Relaxed structures: Cmcm TlI(010) on I-42d CuInSe2(101)

3 cells of TlI(010) on 2 of CuInSe2(101), with [101] along [11-1]; the film is strained by +3.1% and +1.3% in the plane and −1.1% along its normal. The learned potential PET-MAD placed the film on the substrate, for up to three pairs of terminations. DFT then relaxed up to 6 Å on each side of the interface, with the rest of the substrate held and the rest of the film rigid, and the same atoms of each slab alone.

The interface (20 Cu, 18 I, 20 In, 40 Se and 18 Tl atoms), relaxed in r2SCAN+rVV10:
116
Lattice="-2.893 6.4874 0 -8.6791 -6.4874 0 0 0 57.6" pbc="T T F"
Se -7.071 -4.429 6.71
Se -4.178 2.059 6.71
Cu -8.678 -5.808 7.483
Cu -5.785 0.68 7.483
Cu -8.384 -3.112 8.078
Cu -5.491 3.376 8.078
Se -7.375 -0.758 8.257
Se -1.589 -0.758 8.257
In -8.797 1.386 8.902
In -3.01 1.387 8.902
Se -10.034 -3.203 9.716
Se -7.141 3.284 9.716
In -5.808 -1.179 10.305
In -2.915 5.309 10.305
Se -10.117 0.802 11.107
Se -4.331 0.802 11.107
Cu -8.679 -3.834 11.6
Cu -5.786 2.654 11.6
Se -7.407 -1.889 12.247
Se -4.514 4.598 12.247
Cu -8.679 0.055 12.894
Cu -2.893 0.055 12.894
Se -7.233 1.921 13.385
Se -1.446 1.921 13.385
In -5.786 -2.544 14.189
In -2.893 3.944 14.189
Se -9.951 -0.599 14.836
Se -4.165 -0.599 14.836
In -8.679 -5.142 15.484
In -5.786 1.345 15.484
Se -7.233 -3.12 16.287
Se -4.34 3.367 16.287
Cu -8.679 -1.253 16.778
Cu -2.893 -1.253 16.778
Se -7.407 0.691 17.426
Se -1.621 0.691 17.426
Cu -5.786 -3.852 18.073
Cu -2.893 2.635 18.073
Se -10.126 -1.986 18.564
Se -4.34 -1.986 18.564
In -8.679 -6.451 19.368
In -5.786 0.037 19.368
Se -7.058 -4.506 20.015
Se -4.165 1.981 20.015
In -8.679 -2.562 20.663
In -5.786 3.925 20.663
Se -7.233 -0.54 21.466
Se -1.446 -0.54 21.466
Cu -8.679 1.327 21.957
Cu -2.893 1.327 21.957
Se -4.514 -3.216 22.605
Se -1.621 3.271 22.605
Cu -5.786 -1.272 23.252
Cu -2.893 5.216 23.252
Se -10.126 0.595 23.743
Se -4.34 0.595 23.743
In -8.679 -3.87 24.547
In -5.786 2.617 24.547
Se -7.058 -1.926 25.194
Se -4.165 4.561 25.194
In -8.679 0.018 25.841
In -2.893 0.018 25.841
Se -7.228 2.038 26.659
Se -1.455 2.028 26.651
Cu -2.91 3.891 27.149
Cu -5.773 -2.557 27.171
Se -10.288 -0.658 27.774
Se -4.515 -0.587 27.784
Cu -8.828 -5.336 28.486
Cu -5.89 1.315 28.566
Se -7.372 -3.389 28.791
Se -4.392 3.199 28.927
In -8.656 -1.287 29.731
In -2.84 -1.158 29.732
In -5.29 -3.777 30.199
Se -6.969 0.518 30.571
Se -1.227 0.667 30.567
In -2.781 2.703 30.912
Se -4.483 -1.845 31.596
Se -10.177 -1.739 31.721
I -4.157 2.119 33.421
Tl -2.659 -1.018 34.182
Tl -7.802 1.337 34.261
Tl -9.456 -3.05 34.561
I -6.319 -1.78 34.802
I -10.967 0.213 34.863
I -2.826 -0.721 37.696
I -7.601 1.478 37.689
I -9.611 -2.891 37.951
Tl -6.213 -1.801 38.046
Tl -11.011 0.369 38.108
Tl -4.285 2.497 38.177
Tl -8.615 -0.711 40.844
Tl -1.864 1.452 40.844
Tl -6.686 3.614 40.844
I -7.166 -3.954 41.204
I -5.237 0.37 41.204
I -3.308 4.695 41.204
I -8.613 -0.711 44.144
I -1.862 1.451 44.144
I -6.684 3.613 44.144
Tl -7.168 -3.954 44.502
Tl -5.239 0.371 44.502
Tl -3.311 4.696 44.502
Tl -9.586 -2.871 47.255
Tl -2.836 -0.709 47.255
Tl -7.657 1.454 47.255
I -6.206 -1.792 47.561
I -11.027 0.37 47.561
I -4.277 2.533 47.561
I -9.586 -2.87 50.567
I -2.836 -0.708 50.567
I -7.657 1.455 50.567
Tl -6.209 -1.795 50.854
Tl -11.03 0.368 50.854
Tl -4.28 2.53 50.854

The strained slab of Cmcm TlI(010) alone (18 I and 18 Tl atoms), relaxed in r2SCAN+rVV10:
36
Lattice="-2.893 6.4874 0 -8.6791 -6.4874 0 0 0 30.24" pbc="T T F"
Tl -9.589 -2.875 7.008
Tl -2.839 -0.712 7.008
Tl -7.661 1.45 7.011
I -6.215 -1.793 7.187
I -11.036 0.37 7.185
I -4.286 2.533 7.186
I -9.586 -2.871 10.261
I -2.837 -0.707 10.261
I -7.657 1.454 10.263
Tl -6.211 -1.789 10.502
Tl -11.033 0.373 10.501
Tl -4.282 2.538 10.501
Tl -8.623 -0.714 13.297
Tl -1.872 1.448 13.297
Tl -6.694 3.611 13.297
I -7.174 -3.958 13.657
I -5.245 0.367 13.657
I -3.317 4.692 13.657
I -8.621 -0.715 16.596
I -1.871 1.448 16.596
I -6.692 3.61 16.596
Tl -7.176 -3.958 16.955
Tl -5.248 0.367 16.955
Tl -3.319 4.692 16.955
Tl -9.594 -2.875 19.708
Tl -2.844 -0.713 19.708
Tl -7.666 1.45 19.708
I -6.214 -1.796 20.013
I -11.036 0.367 20.013
I -4.285 2.529 20.013
I -9.594 -2.874 23.02
I -2.844 -0.711 23.02
I -7.666 1.451 23.02
Tl -6.217 -1.798 23.307
Tl -11.039 0.364 23.307
Tl -4.288 2.527 23.307

The interface (20 Cu, 18 I, 20 In, 40 Se and 18 Tl atoms), relaxed in r2SCAN+rVV10:
116
Lattice="-2.893 6.4874 0 -8.6791 -6.4874 0 0 0 57.6" pbc="T T F"
Se -7.294 -0.687 7.034
Se -1.508 -0.687 7.034
Se -9.864 -3.128 8.202
Se -6.971 3.359 8.202
In -8.242 1.174 8.41
In -2.456 1.174 8.41
In -5.763 -1.331 8.977
In -2.87 5.156 8.977
Se -10.252 0.78 9.937
Se -4.465 0.78 9.937
Cu -8.823 -3.772 10.259
Cu -5.93 2.715 10.259
Se -7.387 -1.92 10.972
Se -4.494 4.567 10.972
Cu -8.661 0.029 11.601
Cu -2.875 0.029 11.601
Se -7.245 1.921 12.128
Se -1.458 1.921 12.128
In -5.786 -2.544 12.923
In -2.893 3.944 12.923
Se -9.951 -0.599 13.57
Se -4.165 -0.599 13.57
In -8.679 -5.142 14.218
In -5.786 1.345 14.218
Se -7.233 -3.12 15.021
Se -4.34 3.367 15.021
Cu -8.679 -1.253 15.512
Cu -2.893 -1.253 15.512
Se -7.407 0.691 16.16
Se -1.621 0.691 16.16
Cu -5.786 -3.852 16.807
Cu -2.893 2.635 16.807
Se -10.126 -1.986 17.298
Se -4.34 -1.986 17.298
In -8.679 -6.451 18.102
In -5.786 0.037 18.102
Se -7.058 -4.506 18.749
Se -4.165 1.981 18.749
In -8.679 -2.562 19.397
In -5.786 3.925 19.397
Se -7.233 -0.54 20.2
Se -1.446 -0.54 20.2
Cu -8.679 1.327 20.691
Cu -2.893 1.327 20.691
Se -4.514 -3.216 21.339
Se -1.621 3.271 21.339
Cu -5.786 -1.272 21.986
Cu -2.893 5.216 21.986
Se -10.126 0.595 22.477
Se -4.34 0.595 22.477
In -8.679 -3.87 23.281
In -5.786 2.617 23.281
Se -7.058 -1.926 23.928
Se -4.165 4.561 23.928
In -8.679 0.018 24.576
In -2.893 0.018 24.576
Se -7.233 2.041 25.379
Se -1.446 2.041 25.379
Cu -5.786 -2.58 25.87
Cu -2.893 3.907 25.87
Se -10.3 -0.636 26.518
Se -4.514 -0.636 26.518
Cu -8.684 -5.186 27.163
Cu -5.793 1.302 27.166
Se -7.25 -3.308 27.629
Se -4.341 3.167 27.64
In -8.675 -1.286 28.466
In -2.902 -1.321 28.451
Se -7.058 0.646 29.113
Se -1.32 0.656 29.08
In -5.815 -3.909 29.721
In -2.948 2.593 29.773
Se -4.423 -1.815 30.536
Se -10.104 -1.914 30.6
Cu -11.181 0.163 30.584
Cu -5.819 0.103 31.081
Se -7.262 -4.564 31.723
Se -4.397 1.883 31.743
Cu -5.746 3.747 31.984
Cu -8.655 -2.731 32.316
I -7.079 -0.777 33.294
Tl -7.915 2.715 33.699
Tl -10.646 -0.508 33.909
I -2.337 -1.473 34.265
I -9.82 -3.832 34.439
Tl -4.311 1.242 34.611
I -5.368 -2.842 37.243
I -10.238 -0.485 37.397
Tl -8.813 -3.772 37.602
Tl -6.914 0.309 37.733
Tl -4.966 4.793 37.699
I -3.441 1.593 37.803
Tl -4.415 -0.524 40.5
Tl -9.237 1.638 40.5
Tl -2.487 3.801 40.5
I -7.788 -1.605 40.86
I -1.038 0.557 40.86
I -5.859 2.72 40.86
I -4.413 -0.525 43.8
I -9.235 1.638 43.8
I -2.485 3.8 43.8
Tl -7.79 -1.605 44.158
Tl -1.04 0.557 44.158
Tl -5.862 2.72 44.158
Tl -5.387 -2.685 46.911
Tl -10.208 -0.522 46.911
Tl -3.458 1.64 46.911
I -8.757 -3.768 47.217
I -6.828 0.557 47.217
I -4.899 4.882 47.217
I -5.387 -2.683 50.223
I -10.208 -0.521 50.223
I -3.458 1.641 50.223
Tl -8.76 -3.77 50.51
Tl -6.831 0.555 50.51
Tl -4.902 4.879 50.51
